Relaxed point defects in TeSe3O (P1)

Each is one defect in a periodic cell, named by the atoms that it adds and removes. Nearby atoms may have rearranged, and its site needn't be the most stable one. Unless it was free, the lattice is the bulk crystal's, which may come from another functional.

N in place of one O atom (NO9Se30Te10, charge -1), loosely relaxed in r2SCAN+rVV10:
50
Lattice="9.1605 -6.2425 -0.076 5.6038 2.0415 -9.6879 6.6938 4.06 9.563" pbc="T T T"
Se 11.991 -2.324 -9.162
Se 4.755 1.331 -7.413
Se 9.061 1.303 -7.387
Se 10.197 -1.462 -6.456
Se 14.502 -1.474 -6.463
Se 10.916 -3.671 -5.977
Se 6.06 2.553 -5.938
Se 8.723 -0.863 -4.686
Se 13.004 -0.924 -4.704
Se 14.438 -0.171 -2.994
Se 10.206 -0.107 -3.034
Se 5.938 -0.079 -2.88
Te 14.687 -2.602 -1.599
Te 10.435 -2.535 -1.554
Te 14.166 3.476 -1.585
Te 6.174 -2.544 -1.517
Te 9.814 3.608 -1.539
O 12.336 -2.289 -1.364
O 16.528 -2.29 -1.272
O 11.66 3.916 -1.344
O 8.016 -2.294 -1.242
Te 12.688 -0.235 -0.288
Te 17.103 -0.141 -0.313
O 14.34 -1.37 -0.109
O 18.666 -1.37 -0.143
Te 4.285 -0.067 -0.147
Te 8.71 -0.112 -0.147
O 13.823 4.746 -0.115
O 5.826 -1.331 -0.008
N 10.299 -1.29 -0.021
Se 14.359 1.728 0.426
Se 10.738 -4.443 0.481
Se 5.749 1.85 0.568
Se 10.144 1.897 0.551
Se 16.26 -0.809 2.124
Se 11.902 -0.755 2.173
Se 7.708 -0.69 2.267
Se 13.075 -3.535 3.232
Se 12.604 2.597 3.225
Se 8.268 2.701 3.299
Se 13.299 0.372 3.673
Se 4.744 0.534 3.759
Se 9.01 0.497 3.777
Se 11.606 -2.954 5.01
Se 11.165 3.213 5.007
Se 6.788 3.278 5.053
Se 13.081 -2.198 6.683
Se 8.27 4.02 6.728
O 10.399 1.754 8.292
Te 6.722 3.988 9.369

N in place of one O atom (NO9Se30Te10, charge +1), loosely relaxed in r2SCAN+rVV10:
50
Lattice="9.1605 -6.2425 -0.076 5.6038 2.0415 -9.6879 6.6938 4.06 9.563" pbc="T T T"
Se 12.067 -2.245 -9.192
Se 4.771 1.389 -7.382
Se 9.136 1.265 -7.274
Se 14.6 -1.492 -6.394
Se 10.373 -1.446 -6.384
Se 11.026 -3.66 -5.864
Se 6.128 2.528 -5.877
Se 8.836 -0.9 -4.665
Se 13.107 -0.88 -4.642
Se 5.767 -0.128 -2.977
Se 10.22 -0.222 -2.901
Se 14.548 -0.121 -2.934
Te 10.507 -2.642 -1.672
O 7.883 -2.298 -1.743
Te 5.69 -2.489 -1.637
Te 14.752 -2.531 -1.582
Te 14.057 3.522 -1.617
Te 9.89 3.649 -1.577
O 16.595 -2.454 -1.409
O 11.75 3.895 -1.269
O 12.132 -2.079 -0.908
N 8.649 -2.163 -0.646
Te 17.258 -0.089 -0.194
Te 12.957 -0.019 -0.157
Te 8.446 0.056 -0.156
O 18.716 -1.461 -0.082
O 5.793 -1.306 -0.103
O 14.487 -1.306 -0.065
O 13.896 4.792 -0.125
Te 4.24 0.093 0.006
Se 10.835 -4.412 0.498
Se 10.228 1.704 0.46
Se 14.526 1.86 0.546
Se 5.674 1.973 0.709
Se 12.088 -0.807 2.229
Se 16.354 -0.742 2.216
Se 7.81 -0.757 2.259
Se 8.259 2.69 3.22
Se 12.541 2.709 3.157
Se 13.176 -3.528 3.296
Se 9.095 0.529 3.692
Se 13.292 0.536 3.707
Se 4.826 0.526 3.834
Se 10.986 3.288 4.877
Se 6.814 3.258 5.018
Se 11.699 -2.956 5.066
Se 13.211 -2.209 6.721
Se 8.334 3.903 6.694
O 10.377 1.706 8.196
Te 6.766 4.037 9.448

N in place of one O atom (NO9Se30Te10, atomic moments summing to 0.7 μB), loosely relaxed in r2SCAN+rVV10:
50
Lattice="9.1605 -6.2425 -0.076 5.6038 2.0415 -9.6879 6.6938 4.06 9.563" pbc="T T T"
Se 12.165 -2.249 -9.08
Se 8.988 1.383 -7.396
Se 4.684 1.472 -7.23
Se 10.146 -1.378 -6.371
Se 14.516 -1.323 -6.383
Se 10.784 -3.591 -5.819
Se 15.179 -3.527 -5.846
Se 12.964 -0.738 -4.677
Se 8.622 -0.805 -4.639
Se 10.163 -0.224 -2.949
Se 14.422 -0.15 -2.924
Se 5.826 -0.023 -2.809
Te 10.385 3.038 -2.043
O 8.062 2.824 -1.81
Te 14.429 -2.671 -1.65
N 16.554 -2.344 -1.704
Te 10.346 -2.575 -1.505
Te 6.095 -2.523 -1.37
O 12.2 -2.284 -1.252
O 7.958 -2.134 -1.209
O 11.933 3.831 -1.244
Te 8.536 -0.024 -0.288
Te 17.493 -0.28 -0.154
Te 4.236 -0.052 -0.157
Te 12.943 -0.042 -0.168
O 14.42 -1.385 -0.143
O 10.081 -1.255 -0.067
Te 9.14 -6.17 -0.032
O 13.849 4.918 0.014
O 5.845 -1.208 0.076
Se 10.168 1.951 0.353
Se 5.785 1.93 0.528
Se 10.69 -4.3 0.639
Se 14.373 1.872 0.593
Se 16.206 -0.661 2.172
Se 7.809 -0.553 2.203
Se 12.099 -0.741 2.262
Se 8.326 2.902 3.236
Se 13.273 -3.541 3.263
Se 12.511 2.728 3.287
Se 9.212 0.702 3.567
Se 4.799 0.474 3.743
Se 13.322 0.544 3.758
Se 11.835 -3.087 5.105
Se 6.9 3.272 5.097
Se 11.045 3.335 5.07
Se 8.326 4.065 6.8
Se 13.356 -2.701 6.858
Te 8.545 1.61 8.207
O 10.422 1.944 8.604

Sb in place of one Te atom (O10SbSe30Te9, charge -1), loosely relaxed in r2SCAN+rVV10:
50
Lattice="9.1605 -6.2425 -0.076 5.6038 2.0415 -9.6879 6.6938 4.06 9.563" pbc="T T T"
Se 11.989 -2.319 -9.14
Se 9.018 1.316 -7.434
Se 4.727 1.353 -7.386
Se 10.177 -1.47 -6.375
Se 14.488 -1.507 -6.391
Se 10.886 -3.692 -5.952
Se 6.055 2.514 -5.885
Se 13.011 -0.841 -4.655
Se 8.696 -0.883 -4.614
Se 14.471 -0.003 -2.996
Se 5.879 -0.119 -2.89
Se 10.146 -0.093 -2.932
Sb 14.794 -2.623 -1.708
Te 10.415 -2.545 -1.553
Te 14.134 3.542 -1.597
Te 6.131 -2.597 -1.498
Te 9.804 3.631 -1.541
O 7.974 -2.283 -1.265
O 12.262 -2.254 -1.305
O 16.694 -2.244 -1.271
O 11.673 3.909 -1.242
Te 12.915 -0.169 -0.333
Te 17.118 -0.198 -0.334
Te 8.53 -0.083 -0.171
Te 4.302 -0.048 -0.177
O 14.432 -1.362 -0.149
O 18.741 -1.328 -0.134
O 13.835 4.808 -0.108
O 5.798 -1.346 -0.011
O 10.084 -1.33 -0.043
Se 10.692 -4.387 0.477
Se 5.827 1.825 0.533
Se 10.034 1.84 0.529
Se 14.389 1.786 0.451
Se 11.99 -0.781 2.124
Se 16.247 -0.807 2.114
Se 7.759 -0.782 2.29
Se 12.575 2.618 3.22
Se 13.148 -3.534 3.252
Se 8.246 2.678 3.27
Se 13.286 0.395 3.648
Se 4.724 0.488 3.728
Se 9.065 0.497 3.722
Se 11.667 -2.952 5.017
Se 11.102 3.193 4.993
Se 6.778 3.25 5.048
Se 13.15 -2.179 6.68
Se 8.252 4.01 6.72
O 10.375 1.79 8.283
Te 6.678 3.989 9.408

Sb in place of one Te atom (O10SbSe30Te9, charge +1), loosely relaxed in r2SCAN+rVV10:
50
Lattice="9.1605 -6.2425 -0.076 5.6038 2.0415 -9.6879 6.6938 4.06 9.563" pbc="T T T"
Se 11.942 -2.306 -9.154
Se 8.993 1.357 -7.396
Se 4.527 1.452 -7.402
Se 14.662 -1.471 -6.56
Se 10.223 -1.48 -6.442
Se 10.976 -3.734 -6.057
Se 5.997 2.476 -6.019
Se 13.195 -1.048 -4.732
Se 8.824 -1.073 -4.583
Se 14.544 -0.156 -3.032
Se 10.191 -0.078 -2.977
Se 5.877 -0.052 -2.869
Te 14.712 -2.599 -1.599
Te 10.502 -2.641 -1.509
Te 6.131 -2.529 -1.475
Te 14.167 3.513 -1.465
Te 9.807 3.602 -1.516
O 12.338 -2.228 -1.373
O 16.561 -2.292 -1.319
O 11.649 3.986 -1.283
O 7.981 -2.231 -1.194
Te 17.109 -0.141 -0.382
Te 8.589 -0.132 -0.297
Te 12.857 -0.098 -0.261
Te 4.278 -0.017 -0.173
O 18.618 -1.393 -0.101
O 10.143 -1.34 -0.067
O 14.402 -1.337 -0.114
O 5.798 -1.302 0.026
O 13.795 4.773 -0.044
Se 10.825 -4.379 0.41
Se 10.101 1.826 0.485
Se 14.389 1.784 0.545
Se 5.831 1.862 0.543
Se 16.256 -0.809 2.097
Se 7.719 -0.757 2.185
Se 12.016 -0.746 2.187
Se 13.216 -3.579 3.277
Se 12.37 2.728 3.262
Se 8.222 2.642 3.377
Se 13.264 0.549 3.641
Se 8.991 0.421 3.707
Se 4.744 0.437 3.785
Se 11.719 -2.985 5.017
Se 6.709 3.226 5.113
Se 11.008 3.19 5.135
Se 13.105 -2.109 6.735
Se 8.165 4.081 6.798
O 10.399 1.823 8.358
Sb 6.647 3.979 9.185

Sb in place of one Te atom (O10SbSe30Te9, atomic moments summing to 0.7 μB), loosely relaxed in r2SCAN+rVV10:
50
Lattice="9.1605 -6.2425 -0.076 5.6038 2.0415 -9.6879 6.6938 4.06 9.563" pbc="T T T"
Se 11.905 -2.274 -9.084
Se 4.663 1.365 -7.434
Se 8.969 1.358 -7.4
Se 14.578 -1.482 -6.528
Se 10.138 -1.449 -6.343
Se 10.914 -3.666 -5.953
Se 6.018 2.498 -5.973
Se 13.139 -0.99 -4.707
Se 8.667 -0.906 -4.569
Se 14.543 -0.155 -3.022
Se 5.857 -0.069 -2.858
Se 10.138 -0.074 -2.933
Te 14.728 -2.591 -1.619
Te 10.498 -2.669 -1.513
Te 6.095 -2.52 -1.461
Te 9.826 3.614 -1.541
O 12.326 -2.257 -1.432
O 16.574 -2.327 -1.33
O 11.672 3.956 -1.29
O 7.95 -2.238 -1.165
Te 8.584 -0.161 -0.32
Te 12.873 -0.083 -0.255
Te 17.135 -0.138 -0.287
O 10.131 -1.371 -0.067
O 14.4 -1.355 -0.121
O 18.657 -1.4 -0.103
Te 4.248 0.006 -0.146
O 13.828 4.793 -0.098
O 5.771 -1.291 0.036
Se 10.816 -4.381 0.426
Se 10.118 1.79 0.443
Se 14.404 1.786 0.515
Se 5.821 1.866 0.549
Se 7.707 -0.761 2.17
Se 12.027 -0.777 2.18
Se 16.278 -0.821 2.158
Se 13.236 -3.55 3.275
Se 8.292 2.614 3.288
Se 12.472 2.679 3.254
Se 9.015 0.397 3.69
Se 13.298 0.477 3.651
Se 4.74 0.454 3.757
Se 11.723 -2.975 5.011
Se 6.815 3.214 5.052
Se 11.044 3.198 5.066
Se 13.159 -2.154 6.701
Se 8.259 4.016 6.738
Te 8.561 1.526 8.133
O 10.405 1.805 8.314
Sb 6.636 3.989 9.27

As in place of one Te atom (AsO10Se30Te9, charge -1), loosely relaxed in r2SCAN+rVV10:
50
Lattice="9.1605 -6.2425 -0.076 5.6038 2.0415 -9.6879 6.6938 4.06 9.563" pbc="T T T"
Se 12.029 -2.281 -9.122
Se 4.75 1.349 -7.407
Se 9.053 1.347 -7.433
Se 14.515 -1.534 -6.36
Se 10.21 -1.428 -6.347
Se 10.918 -3.655 -5.932
Se 6.062 2.481 -5.875
Se 8.677 -0.86 -4.628
Se 13.056 -0.892 -4.604
Se 5.874 -0.136 -2.925
Se 10.109 -0.057 -2.931
Se 14.484 -0.021 -2.945
Te 10.337 -2.497 -1.557
Te 14.177 3.487 -1.604
Te 6.113 -2.567 -1.548
As 14.916 -2.549 -1.529
Te 9.828 3.632 -1.526
O 7.962 -2.263 -1.299
O 12.186 -2.205 -1.269
O 11.682 3.856 -1.265
O 16.602 -2.258 -1.239
Te 12.887 -0.263 -0.447
Te 17.163 -0.116 -0.278
Te 4.314 -0.008 -0.185
O 14.415 -1.433 -0.134
O 18.732 -1.344 -0.118
Te 8.473 -0.046 -0.137
O 13.859 4.764 -0.117
O 5.796 -1.329 -0.042
O 10.018 -1.314 -0.027
Se 14.433 1.718 0.399
Se 10.687 -4.386 0.453
Se 5.849 1.844 0.503
Se 10.009 1.846 0.541
Se 11.937 -0.791 2.057
Se 16.288 -0.796 2.151
Se 7.71 -0.801 2.309
Se 12.585 2.577 3.178
Se 13.097 -3.496 3.252
Se 8.243 2.68 3.279
Se 13.248 0.342 3.601
Se 4.743 0.543 3.721
Se 9.027 0.484 3.726
Se 11.113 3.174 4.947
Se 11.641 -2.945 5.043
Se 6.78 3.251 5.06
Se 13.151 -2.186 6.696
Se 8.277 4.009 6.713
O 10.412 1.773 8.231
Te 6.731 3.974 9.386

As in place of one Te atom (AsO10Se30Te9, charge +1), loosely relaxed in r2SCAN+rVV10:
50
Lattice="9.1605 -6.2425 -0.076 5.6038 2.0415 -9.6879 6.6938 4.06 9.563" pbc="T T T"
Se 12 -2.34 -9.165
Se 9.046 1.316 -7.401
Se 4.886 1.181 -7.286
Se 10.324 -1.478 -6.466
Se 14.51 -1.623 -6.275
Se 10.781 -3.74 -5.89
Se 6.107 2.423 -5.731
Se 8.785 -0.917 -4.735
Se 12.934 -0.889 -4.665
Se 6.01 -0.256 -3.156
Se 10.095 -0.072 -2.974
Se 14.296 0.152 -2.984
Te 10.282 -2.49 -1.558
Te 6.122 -2.53 -1.537
As 14.903 -2.748 -1.383
O 12.167 -2.165 -1.348
Te 9.817 3.544 -1.327
O 16.576 -2.332 -1.223
O 7.966 -2.224 -1.184
O 11.659 3.893 -1.082
Te 12.877 -0.3 -0.713
Te 17.13 -0.121 -0.416
O 14.378 -1.429 -0.188
O 5.774 -1.254 -0.098
Te 8.464 -0.059 -0.109
Te 4.233 0.037 -0.144
O 13.899 4.765 -0.125
O 18.614 -1.384 0.01
O 10.043 -1.266 -0.042
Se 14.515 1.715 0.182
Se 10.746 -4.381 0.453
Se 5.792 1.863 0.644
Se 9.995 1.824 0.685
Se 12.076 -0.795 1.995
Se 16.021 -0.713 2.21
Se 7.743 -0.816 2.338
Se 12.885 2.716 2.766
Se 13.586 0.289 3.283
Se 12.944 -3.515 3.388
Se 8.063 2.725 3.415
Se 8.995 0.552 3.722
Se 4.692 0.535 3.769
Se 11.592 2.629 4.73
Se 11.503 -3 5.183
Se 6.596 3.234 5.194
Se 13.009 -2.116 6.83
Se 8.086 4.15 6.782
Te 8.583 1.513 8.009
O 10.414 1.872 8.011
Te 6.739 3.95 9.407

As in place of one Te atom (AsO10Se30Te9, atomic moments summing to 0.6 μB), loosely relaxed in r2SCAN+rVV10:
50
Lattice="9.1605 -6.2425 -0.076 5.6038 2.0415 -9.6879 6.6938 4.06 9.563" pbc="T T T"
Se 12.226 -2.35 -9.159
Se 9.061 1.305 -7.479
Se 4.72 1.326 -7.365
Se 14.608 -1.561 -6.465
Se 10.171 -1.361 -6.474
Se 10.981 -3.518 -5.887
Se 6.078 2.461 -5.86
Se 12.999 -0.883 -4.821
Se 8.72 -0.807 -4.678
Se 14.31 -0.171 -3.002
Se 10.204 -0.075 -3.019
Se 5.926 -0.236 -2.924
As 14.018 -2.403 -1.919
Te 6.247 -2.745 -1.595
O 8.122 -2.512 -1.608
Te 10.3 -2.435 -1.608
Te 9.762 3.651 -1.642
O 11.59 3.709 -1.458
O 12.357 -2.294 -1.356
O 16.19 -2.034 -0.517
O 14.739 -1.702 -0.376
Te 9.176 -6.198 -0.161
O 18.621 -1.376 -0.202
Te 4.462 -0.179 -0.23
Te 17.076 -0.117 -0.185
O 5.956 -1.5 -0.084
O 10.144 -1.294 -0.103
O 13.789 4.777 -0.085
Te 8.332 0.062 -0.046
Te 12.513 0.345 -0.046
Se 6.045 1.645 0.41
Se 10.723 -4.364 0.475
Se 14.377 1.841 0.571
Se 9.78 1.967 0.634
Se 12.042 -0.775 2.268
Se 16.395 -0.777 2.263
Se 7.851 -0.888 2.389
Se 13.285 -3.577 3.187
Se 12.538 2.669 3.219
Se 8.212 2.656 3.285
Se 4.785 0.444 3.701
Se 13.354 0.497 3.716
Se 9.099 0.497 3.769
Se 11.715 -2.982 4.886
Se 11.057 3.188 5.002
Se 6.805 3.269 5.098
Se 13.089 -2.234 6.647
Se 8.319 3.988 6.75
Te 8.566 1.556 8.091
O 10.414 1.719 8.349

P in place of one Se atom (O10PSe29Te10, charge -1), loosely relaxed in r2SCAN+rVV10:
50
Lattice="9.1605 -6.2425 -0.076 5.6038 2.0415 -9.6879 6.6938 4.06 9.563" pbc="T T T"
Se 12.038 -2.252 -9.207
Se 7.779 1.632 -6.817
Se 14.711 -1.641 -6.525
Se 10.223 -1.329 -6.386
Se 11.03 -3.512 -6.033
P 5.821 2.372 -5.886
Se 9.58 2.352 -5.495
Se 13.21 -1.018 -4.763
Se 8.806 -0.873 -4.562
Se 14.531 -0.167 -3.021
Se 6.101 -0.047 -3.013
Se 10.281 -0.108 -2.907
Te 14.787 -2.718 -1.622
Te 6.187 -2.404 -1.623
Te 9.792 3.66 -1.61
Te 10.435 -2.565 -1.497
O 16.634 -2.438 -1.536
O 8.049 -2.223 -1.278
O 11.654 3.99 -1.312
O 12.295 -2.243 -1.156
Te 12.92 -0.218 -0.345
Te 17.184 -0.022 -0.306
O 14.505 -1.384 -0.175
O 18.64 -1.385 -0.17
Te 8.571 -0.058 -0.187
O 5.865 -1.278 -0.08
O 13.835 4.731 -0.148
O 10.098 -1.327 0.001
Te 4.264 -0.007 0.049
Se 14.48 1.745 0.394
Se 10.748 -4.43 0.497
Se 10.1 1.849 0.491
Se 5.829 1.902 0.568
Se 12.088 -0.855 2.123
Se 16.39 -0.729 2.135
Se 11.394 5.314 2.07
Se 7.656 -0.701 2.234
Se 12.678 2.565 3.172
Se 8.315 2.676 3.333
Se 13.146 -3.69 3.371
Se 13.39 0.364 3.609
Se 9.028 0.441 3.708
Se 11.634 -2.792 4.966
Se 11.275 3.195 4.972
Se 6.816 3.258 5.069
Se 13.131 -2.131 6.666
Se 8.307 4.034 6.75
Te 8.633 1.459 8.038
O 10.46 1.718 8.165
Te 6.714 3.925 9.283

P in place of one Se atom (O10PSe29Te10, charge +1), loosely relaxed in r2SCAN+rVV10:
50
Lattice="9.1605 -6.2425 -0.076 5.6038 2.0415 -9.6879 6.6938 4.06 9.563" pbc="T T T"
Se 12.021 -2.387 -9.067
Se 9.239 1.354 -7.461
Se 5.219 1.197 -7.231
Se 10.198 -1.519 -6.542
Se 14.53 -1.566 -6.131
Se 10.959 -3.708 -6.029
P 14.584 -3.693 -5.297
Se 8.656 -0.889 -4.833
Se 12.814 -0.638 -4.79
O 13.285 -3.97 -4.624
O 6.737 2.259 -4.583
Se 10.079 -0.067 -3.13
Se 13.92 0.625 -3.07
Se 6.088 -0.288 -3.042
Te 10.374 -2.436 -1.811
Te 15.121 -3.133 -1.674
O 12.272 -2.07 -1.683
Te 6.199 -2.582 -1.631
O 8.046 -2.603 -1.609
Te 9.898 3.656 -1.532
O 11.686 3.966 -1.045
O 3.612 -1.779 -0.778
Te 13.072 -0.375 -0.84
O 14.629 -1.518 -0.537
Te 17.072 0.034 -0.368
O 10.058 -1.398 -0.207
Te 4.495 -0.024 -0.196
Te 8.652 0.06 -0.236
O 18.249 -1.666 -0.108
O 6.037 -1.3 -0.122
Te 9.345 -6.107 0.053
Se 14.695 1.595 0.257
Se 10.993 -4.253 0.357
Se 10.36 1.753 0.377
Se 6.366 1.873 0.541
Se 16.233 -0.92 2.131
Se 7.955 -0.766 2.184
Se 11.468 -0.795 2.492
Se 8.374 3.293 2.92
Se 12.884 2.354 3.092
Se 12.91 -3.473 3.402
Se 9.523 0.276 3.503
Se 4.849 0.682 3.647
Se 13.121 0.108 3.825
Se 11.39 3.122 4.767
Se 7.151 3.049 4.872
Se 11.722 -3.052 5.36
Se 8.36 4.083 6.593
Se 13.402 -2.21 6.776
Te 8.409 1.942 8.359

P in place of one Se atom (O10PSe29Te10, atomic moments summing to 0.6 μB), loosely relaxed in r2SCAN+rVV10:
50
Lattice="9.1605 -6.2425 -0.076 5.6038 2.0415 -9.6879 6.6938 4.06 9.563" pbc="T T T"
Se 12.005 -2.247 -9.131
Se 8.082 1.586 -7.003
Se 14.926 -1.695 -6.645
Se 10.077 -1.336 -6.318
Se 10.961 -3.494 -6
P 6.108 2.317 -6.033
Se 9.805 2.368 -5.62
Se 13.372 -1.226 -4.875
Se 8.691 -0.89 -4.467
Se 14.553 -0.248 -3.111
Se 10.231 -0.068 -2.901
Se 5.91 -0.035 -2.898
Te 14.758 -2.613 -1.646
Te 10.444 -2.51 -1.556
Te 9.771 3.67 -1.577
Te 6.165 -2.481 -1.546
O 16.605 -2.377 -1.414
O 8.011 -2.229 -1.269
O 11.637 3.994 -1.296
O 12.295 -2.208 -1.239
Te 12.88 -0.147 -0.269
Te 17.161 -0.036 -0.271
O 14.467 -1.329 -0.174
O 18.648 -1.355 -0.142
Te 8.581 -0.056 -0.146
Te 4.28 -0.004 -0.108
O 13.789 4.764 -0.141
O 5.823 -1.299 -0.025
O 10.103 -1.338 -0.009
Se 10.774 -4.434 0.38
Se 14.439 1.783 0.434
Se 10.105 1.855 0.528
Se 5.803 1.878 0.553
Se 11.47 5.307 2.081
Se 12.083 -0.825 2.18
Se 16.359 -0.747 2.164
Se 7.701 -0.756 2.263
Se 12.614 2.594 3.24
Se 13.233 -3.657 3.313
Se 8.28 2.638 3.334
Se 9.033 0.421 3.742
Se 13.389 0.4 3.651
Se 11.694 -2.859 4.946
Se 6.756 3.24 5.043
Se 11.152 3.199 5.007
Se 13.137 -2.155 6.674
Se 8.226 4.024 6.743
Te 8.582 1.493 8.059
O 10.406 1.805 8.235
Te 6.662 3.952 9.265

Zr in place of one Te atom (O10Se30Te9Zr, charge -2), loosely relaxed in r2SCAN+rVV10:
50
Lattice="9.1605 -6.2425 -0.076 5.6038 2.0415 -9.6879 6.6938 4.06 9.563" pbc="T T T"
Se 11.878 -2.216 -9.021
Se 4.667 1.372 -7.463
Se 8.917 1.311 -7.357
Se 14.342 -1.326 -6.512
Se 10.179 -1.401 -6.268
Se 15.174 -3.541 -6.186
Se 10.98 -3.615 -5.884
Se 12.849 -0.848 -4.67
Se 8.867 -0.904 -4.366
Se 14.348 -0.238 -2.926
Se 10.497 -0.285 -2.785
Se 6.042 -0.005 -2.749
O 13.101 -3.714 -2.433
Te 11.309 -3.118 -1.964
Te 14.051 3.526 -1.579
O 16.447 -2.608 -1.537
Te 6.19 -2.444 -1.468
Te 9.379 3.657 -1.507
Zr 14.493 -2.594 -1.352
O 11.397 4.122 -1.183
O 8.008 -2.384 -1.147
O 12.361 -2.057 -0.739
Te 12.013 5.915 -0.488
O 13.67 4.866 -0.193
O 18.346 -1.335 -0.082
Te 8.945 -0.297 -0.141
Te 4.231 0.018 -0.084
Te 12.855 0.031 -0.106
Te 16.954 0.098 -0.131
O 14.452 -1.081 0.029
O 5.705 -1.33 0.08
Se 10.713 -4.381 0.217
Se 10.053 1.951 0.491
Se 14.406 1.997 0.618
Se 5.61 1.879 0.8
Se 7.646 -0.637 2.232
Se 16.19 -0.677 2.287
Se 11.895 -0.597 2.285
Se 12.907 -3.487 3.232
Se 8.254 2.764 3.295
Se 12.56 2.812 3.356
Se 8.896 0.544 3.799
Se 4.526 0.559 3.826
Se 13.242 0.576 3.793
Se 6.616 3.328 4.947
Se 11.422 -2.827 4.986
Se 11.177 3.421 5.169
Se 12.872 -2.117 6.71
Se 8.033 3.998 6.698
O 10.26 1.797 8.126

Zr in place of one Te atom (O10Se30Te9Zr), loosely relaxed in r2SCAN+rVV10:
50
Lattice="9.1605 -6.2425 -0.076 5.6038 2.0415 -9.6879 6.6938 4.06 9.563" pbc="T T T"
Se 11.903 -2.237 -9.087
Se 8.996 1.293 -7.41
Se 14.542 -1.561 -6.497
Se 10.179 -1.396 -6.33
Se 6.043 2.442 -5.995
Se 11.006 -3.575 -5.844
Se 13.08 -0.948 -4.718
Se 8.774 -0.831 -4.517
Se 14.515 -0.139 -3.026
Se 10.372 -0.196 -2.918
Se 5.858 0.003 -2.866
O 12.522 -2.72 -1.663
Te 10.623 -2.791 -1.591
O 16.549 -2.481 -1.595
Te 9.518 3.733 -1.606
Te 6.147 -2.432 -1.518
Zr 14.589 -2.427 -1.478
O 7.999 -2.254 -1.177
O 11.482 4.136 -1.214
Te 12.121 5.918 -0.407
Te 8.787 -0.214 -0.278
O 13.754 4.82 -0.204
O 10.336 -1.484 -0.111
O 18.461 -1.388 -0.092
Te 4.215 0.028 -0.127
Te 17.026 0.009 -0.092
O 5.745 -1.306 0.001
O 14.36 -1.203 0.006
Te 12.806 0.101 0.027
Se 10.816 -4.465 0.44
Se 5.78 1.82 0.512
Se 10.26 1.763 0.466
Se 14.366 1.951 0.584
Se 11.336 5.368 2.099
Se 7.849 -0.823 2.172
Se 16.307 -0.748 2.327
Se 12.084 -0.771 2.421
Se 13.201 -3.587 3.19
Se 8.301 2.637 3.212
Se 12.564 2.719 3.301
Se 4.751 0.445 3.737
Se 9.042 0.447 3.699
Se 13.389 0.551 3.825
Se 11.634 -2.964 4.897
Se 6.755 3.237 4.931
Se 11.072 3.277 5.044
Se 13.03 -2.208 6.64
Se 8.188 3.951 6.663
Te 8.493 1.525 7.998
O 10.327 1.708 8.153

Zr in place of one Te atom (O10Se30Te9Zr, charge +2), loosely relaxed in r2SCAN+rVV10:
50
Lattice="9.1605 -6.2425 -0.076 5.6038 2.0415 -9.6879 6.6938 4.06 9.563" pbc="T T T"
Se 12.18 -2.389 -9.2
Se 8.951 1.351 -7.457
Se 4.79 1.297 -7.186
Se 14.32 -1.383 -6.507
Se 10.273 -1.367 -6.293
Se 11.133 -3.549 -5.918
Se 15.203 -3.479 -5.91
Se 8.777 -0.791 -4.551
Se 12.913 -0.825 -4.645
Se 14.549 -0.276 -3.027
Se 6.096 -0.064 -2.874
Se 10.179 0.104 -2.863
Te 9.274 3.581 -1.849
Te 14.554 -2.701 -1.655
Te 6.307 -2.442 -1.62
Te 10.434 -2.591 -1.451
O 16.588 -2.622 -1.469
O 8.136 -2.265 -1.222
O 12.391 -2.215 -1.109
O 19.043 -1.351 -0.627
Te 12.969 -0.216 -0.283
O 12.235 3.733 -0.29
O 14.568 -1.41 -0.16
Te 8.674 -0.01 -0.2
Zr 11.735 5.732 -0.178
Te 4.338 -0.043 -0.133
Te 16.904 0.2 -0.119
O 13.569 4.427 -0.091
O 5.783 -1.428 -0.016
O 10.218 -1.272 -0.004
Se 10.429 -4.504 0.27
Se 14.776 1.717 0.434
Se 10 2.008 0.401
Se 5.824 1.836 0.579
Se 7.685 -0.655 2.233
Se 12.04 -0.647 2.155
Se 16.493 -0.804 2.301
Se 13.06 -3.466 3.007
Se 12.65 2.703 3.243
Se 8.326 2.682 3.507
Se 13.424 0.47 3.641
Se 4.609 0.604 3.698
Se 9.02 0.443 3.79
Se 11.466 -2.89 4.671
Se 6.533 3.132 4.991
Se 11.29 3.17 5.084
Se 12.83 -2.314 6.481
Se 7.685 3.841 6.97
Te 8.631 1.42 7.869
O 10.396 1.89 7.935

Zr in place of one Te atom (O10Se30Te9Zr, charge -1, atomic moments summing to 0.6 μB), loosely relaxed in r2SCAN+rVV10:
50
Lattice="9.1605 -6.2425 -0.076 5.6038 2.0415 -9.6879 6.6938 4.06 9.563" pbc="T T T"
Se 12.019 -2.241 -9.134
Se 9.058 1.225 -7.427
Se 14.556 -1.577 -6.486
Se 10.305 -1.437 -6.285
Se 6.062 2.418 -6.052
Se 11.029 -3.662 -5.863
Se 13.129 -0.97 -4.673
Se 8.857 -0.877 -4.508
Se 14.585 -0.091 -3.026
Se 10.383 -0.152 -2.873
Se 5.879 -0.005 -2.95
O 12.521 -2.696 -1.655
Te 10.617 -2.768 -1.554
O 16.485 -2.496 -1.575
Te 6.138 -2.432 -1.576
Te 9.412 3.737 -1.55
Zr 14.528 -2.301 -1.383
O 7.992 -2.253 -1.239
O 11.45 4.076 -1.198
Te 12.119 5.82 -0.472
Te 8.726 -0.218 -0.247
Te 4.214 0.062 -0.156
O 13.772 4.753 -0.224
O 10.269 -1.498 -0.065
O 18.413 -1.384 -0.065
O 5.744 -1.292 -0.058
Te 16.974 0.123 -0.113
O 14.34 -1.085 0.093
Te 12.709 0.221 0.218
Se 10.837 -4.491 0.399
Se 5.78 1.841 0.538
Se 10.111 1.788 0.525
Se 14.834 2.029 0.496
Se 11.369 5.307 2.063
Se 7.803 -0.827 2.211
Se 16.232 -0.691 2.298
Se 12.013 -0.874 2.446
Se 13.142 -3.626 3.198
Se 8.219 2.703 3.202
Se 12.626 2.621 3.276
Se 4.757 0.421 3.724
Se 8.976 0.512 3.694
Se 13.283 0.47 3.959
Se 11.605 -2.987 4.933
Se 6.689 3.264 4.945
Se 11.104 3.289 4.961
Se 8.166 3.955 6.645
Se 13.03 -2.223 6.652
O 10.4 1.811 7.906
Te 8.594 1.444 8.006
